Relaxed crystal structures

Mn7C3 (Pnma), relaxed in r2SCAN:
{"group": "Pnma", "cell": {"a": 4.76, "b": 7.096, "c": 12.116}, "sites": [["Mn", "4c", 0.0843, 0.25, 0.1271], ["Mn", "4c", 0.2825, 0.25, 0.6943], ["Mn", "4c", 0.2703, 0.25, 0.9117], ["Mn", "8d", 0.0659, 0.0643, 0.307], ["Mn", "8d", 0.2505, 0.564, 0.0155], ["C", "4c", 0.468, 0.25, 0.0623], ["C", "8d", 0.0475, 0.0262, 0.86]]}

Mn6C (Cmcm), relaxed in r2SCAN:
{"group": "Cmcm", "cell": {"a": 10.445, "b": 8.496, "c": 7.735}, "sites": [["Mn", "4c", 0, 0.0372, 0.25], ["Mn", "4c", 0, 0.6549, 0.25], ["Mn", "8e", 0.3764, 0, 0], ["Mn", "8g", 0.1208, 0.3156, 0.25], ["Mn", "16h", 0.1458, 0.1609, 0.5611], ["Mn", "8g", 0.2484, 0.0796, 0.25], ["C", "8f", 0, 0.3148, 0.0264]]}
